Relaxed structures: P63mc ZnO(10-10) on R-3c IrF3(01-12)

3 cells of ZnO(10-10) on 2 of IrF3(01-12), with [0001] along [01-1-1]; the film is strained by +2.7% and +0.8% in the plane and −1.8% along its normal. The learned potential PET-MAD placed the film on the substrate, for up to three pairs of terminations. DFT then relaxed up to 6 Å on each side of the interface, with the rest of the substrate held and the rest of the film rigid, and the same atoms of each slab alone.

The interface (72 F, 24 Ir, 48 O and 48 Zn atoms), relaxed in r2SCAN+rVV10:
192
Lattice="0 5.3411 0 -9.7763 0 0 0 0 56" pbc="T T F"
F -5.815 2.572 6.792
F -0.927 2.572 6.792
F -9.07 0.537 7.782
F -4.182 0.537 7.782
F -8.251 3.2 7.804
F -3.363 3.2 7.804
Ir -4.982 2.254 8.481
Ir -0.093 2.254 8.481
Ir -7.441 4.909 8.478
Ir -2.553 4.909 8.478
F -6.625 1.306 9.11
F -1.737 1.306 9.11
F -5.761 3.982 9.113
F -0.873 3.982 9.113
F -8.951 1.972 10.295
F -4.062 1.972 10.295
F -8.204 4.66 10.294
F -3.316 4.66 10.294
F -5.678 0.012 11.453
F -0.79 0.012 11.453
F -6.536 2.683 11.457
F -1.647 2.683 11.457
Ir -4.888 1.739 12.101
Ir 0 1.739 12.101
Ir -7.327 4.412 12.096
Ir -2.439 4.412 12.096
F -8.122 0.795 12.743
F -3.234 0.795 12.743
F -8.987 3.466 12.743
F -4.099 3.466 12.743
F -5.753 1.518 13.904
F -0.865 1.518 13.904
F -6.467 4.189 13.904
F -1.579 4.189 13.904
F -8.122 2.24 15.065
F -3.234 2.24 15.065
F -8.987 4.911 15.065
F -4.099 4.911 15.065
Ir -4.888 1.301 15.701
Ir 0 1.301 15.701
Ir -7.332 3.972 15.701
Ir -2.444 3.972 15.701
F -6.543 0.362 16.337
F -1.655 0.362 16.337
F -5.678 3.032 16.337
F -0.789 3.032 16.337
F -8.911 1.084 17.498
F -4.023 1.084 17.498
F -8.197 3.755 17.498
F -3.309 3.755 17.498
F -6.543 1.807 18.659
F -1.655 1.807 18.659
F -5.678 4.477 18.659
F -0.789 4.477 18.659
Ir -4.888 0.867 19.295
Ir 0 0.867 19.295
Ir -7.332 3.538 19.295
Ir -2.444 3.538 19.295
F -8.987 2.599 19.931
F -4.099 2.599 19.931
F -8.122 5.269 19.931
F -3.234 5.269 19.931
F -5.753 0.651 21.092
F -0.865 0.651 21.092
F -6.467 3.321 21.092
F -1.579 3.321 21.092
F -8.122 1.373 22.253
F -3.234 1.373 22.253
F -8.987 4.044 22.253
F -4.099 4.044 22.253
Ir -4.899 0.429 22.912
Ir -0.001 0.428 22.903
Ir -7.334 3.099 22.889
Ir -2.452 3.108 22.871
F -0.79 2.169 23.51
F -1.678 4.847 23.501
F -5.7 2.151 23.561
F -6.545 4.823 23.556
F -8.915 0.179 24.731
F -4.093 0.221 24.742
F -8.159 2.823 24.684
F -3.332 2.927 24.652
F -0.655 3.647 25.702
F -1.53 0.885 25.76
F -6.282 0.868 26.037
F -5.468 3.647 25.98
Ir -2.243 2.648 26.31
Ir -7.156 2.621 26.424
Ir -9.714 5.304 26.592
Ir -4.594 5.333 26.73
F -8.063 4.283 27.128
F -2.859 4.393 27.067
F -8.716 1.611 27.205
F -3.78 1.751 27.239
F -1.172 2.251 27.876
F -6.244 2.433 28.121
O -0.707 5.227 28.679
O -4.364 5.223 28.842
Zn -4.238 3.363 29.351
Zn -0.836 3.439 29.363
O -7.367 5.212 29.493
Zn -2.481 0.659 29.595
Zn -7.321 3.356 29.613
Zn -9.034 0.638 29.898
O -2.56 2.631 29.991
Zn -5.772 0.67 30.06
O -9.046 2.598 30.114
O -5.645 2.592 30.387
O -2.502 0.011 31.579
Zn -2.514 3.365 31.845
O -9.103 5.33 31.86
Zn -9.054 3.359 31.959
O -5.713 5.33 31.974
Zn -5.735 3.383 32.141
Zn -7.43 0.652 32.718
Zn -4.052 0.684 32.724
Zn -0.944 0.678 32.715
O -7.432 2.646 32.8
O -4.044 2.654 32.822
O -0.928 2.667 32.768
O -7.398 0.033 34.619
O -4.14 0.033 34.619
O -0.881 0.033 34.619
Zn -7.399 3.386 34.611
Zn -4.14 3.386 34.611
Zn -0.881 3.386 34.611
Zn -9.028 0.716 35.51
Zn -5.769 0.716 35.51
Zn -2.51 0.716 35.51
O -9.028 2.705 35.502
O -5.769 2.705 35.502
O -2.51 2.705 35.502
O -9.028 0.033 37.367
O -5.769 0.033 37.367
O -2.51 0.033 37.367
Zn -9.028 3.386 37.358
Zn -5.769 3.386 37.358
Zn -2.51 3.386 37.358
O -7.398 2.705 38.25
O -4.14 2.705 38.25
O -0.881 2.705 38.25
Zn -7.398 0.716 38.258
Zn -4.14 0.716 38.258
Zn -0.881 0.716 38.258
O -7.398 0.033 40.114
O -4.14 0.033 40.114
O -0.881 0.033 40.114
Zn -7.399 3.386 40.106
Zn -4.14 3.386 40.106
Zn -0.881 3.386 40.106
Zn -9.028 0.716 41.006
Zn -5.769 0.716 41.006
Zn -2.51 0.716 41.006
O -9.028 2.705 40.998
O -5.769 2.705 40.998
O -2.51 2.705 40.998
O -9.028 0.033 42.862
O -5.769 0.033 42.862
O -2.51 0.033 42.862
Zn -9.028 3.386 42.854
Zn -5.769 3.386 42.854
Zn -2.51 3.386 42.854
O -7.398 2.705 43.745
O -4.14 2.705 43.745
O -0.881 2.705 43.745
Zn -7.398 0.716 43.753
Zn -4.14 0.716 43.753
Zn -0.881 0.716 43.753
O -7.401 0.021 45.602
O -4.142 0.021 45.602
O -0.883 0.021 45.602
Zn -7.399 3.368 45.621
Zn -4.141 3.368 45.621
Zn -0.882 3.368 45.621
Zn -9.031 0.732 46.43
Zn -5.772 0.732 46.43
Zn -2.513 0.732 46.43
O -9.029 2.701 46.49
O -5.77 2.701 46.49
O -2.511 2.701 46.49
O -9.032 0.031 48.339
O -5.773 0.031 48.339
O -2.514 0.031 48.339
Zn -9.029 3.386 48.442
Zn -5.77 3.386 48.442
Zn -2.511 3.386 48.442
Zn -7.403 0.893 48.881
Zn -4.144 0.893 48.881
Zn -0.885 0.893 48.881
O -7.4 2.715 49.177
O -4.141 2.715 49.177
O -0.882 2.715 49.177

The strained slab of P63mc ZnO(10-10) alone (48 O and 48 Zn atoms), relaxed in r2SCAN+rVV10:
96
Lattice="0 5.3411 0 -9.7763 0 0 0 0 33.6" pbc="T T F"
O -7.404 0.04 6.808
O -4.145 0.04 6.808
O -0.887 0.04 6.808
Zn -7.405 3.559 7.098
Zn -4.146 3.559 7.098
Zn -0.888 3.559 7.098
Zn -9.033 0.71 7.541
Zn -5.774 0.71 7.541
Zn -2.516 0.711 7.541
O -9.034 2.696 7.638
O -5.775 2.697 7.639
O -2.516 2.698 7.639
O -9.032 0.024 9.491
O -5.773 0.024 9.492
O -2.514 0.024 9.491
Zn -9.034 3.394 9.55
Zn -5.775 3.394 9.55
Zn -2.516 3.394 9.55
Zn -7.403 0.689 10.36
Zn -4.144 0.689 10.36
Zn -0.885 0.689 10.36
O -7.404 2.685 10.377
O -4.145 2.685 10.377
O -0.886 2.685 10.377
O -7.403 0.025 12.235
O -4.144 0.025 12.235
O -0.886 0.025 12.235
Zn -7.403 3.378 12.226
Zn -4.144 3.378 12.226
Zn -0.886 3.378 12.226
Zn -9.033 0.708 13.126
Zn -5.774 0.708 13.126
Zn -2.515 0.708 13.126
O -9.033 2.697 13.118
O -5.774 2.697 13.118
O -2.515 2.697 13.118
O -9.033 0.025 14.982
O -5.774 0.025 14.982
O -2.515 0.025 14.982
Zn -9.033 3.378 14.974
Zn -5.774 3.378 14.974
Zn -2.515 3.378 14.974
Zn -7.403 0.708 15.873
Zn -4.144 0.708 15.873
Zn -0.886 0.708 15.873
O -7.403 2.697 15.866
O -4.144 2.697 15.866
O -0.886 2.697 15.866
O -7.403 0.025 17.73
O -4.144 0.025 17.73
O -0.886 0.025 17.73
Zn -7.403 3.378 17.722
Zn -4.144 3.378 17.722
Zn -0.886 3.378 17.722
Zn -9.033 0.708 18.621
Zn -5.774 0.708 18.621
Zn -2.515 0.708 18.621
O -9.033 2.697 18.613
O -5.774 2.697 18.613
O -2.515 2.697 18.613
O -9.033 0.025 20.478
O -5.774 0.025 20.478
O -2.515 0.025 20.478
Zn -9.033 3.378 20.47
Zn -5.774 3.378 20.47
Zn -2.515 3.378 20.47
Zn -7.403 0.708 21.369
Zn -4.144 0.708 21.369
Zn -0.886 0.708 21.369
O -7.403 2.697 21.361
O -4.144 2.697 21.361
O -0.886 2.697 21.361
O -7.406 0.014 23.218
O -4.147 0.014 23.218
O -0.888 0.014 23.218
Zn -7.404 3.36 23.236
Zn -4.146 3.36 23.236
Zn -0.887 3.36 23.236
Zn -9.036 0.724 24.045
Zn -5.777 0.724 24.045
Zn -2.518 0.724 24.045
O -9.034 2.694 24.105
O -5.775 2.694 24.105
O -2.516 2.694 24.105
O -9.037 0.023 25.955
O -5.778 0.023 25.955
O -2.519 0.023 25.955
Zn -9.034 3.378 26.057
Zn -5.775 3.378 26.057
Zn -2.516 3.378 26.057
Zn -7.408 0.886 26.497
Zn -4.149 0.886 26.497
Zn -0.89 0.886 26.497
O -7.405 2.707 26.792
O -4.146 2.707 26.792
O -0.887 2.707 26.792
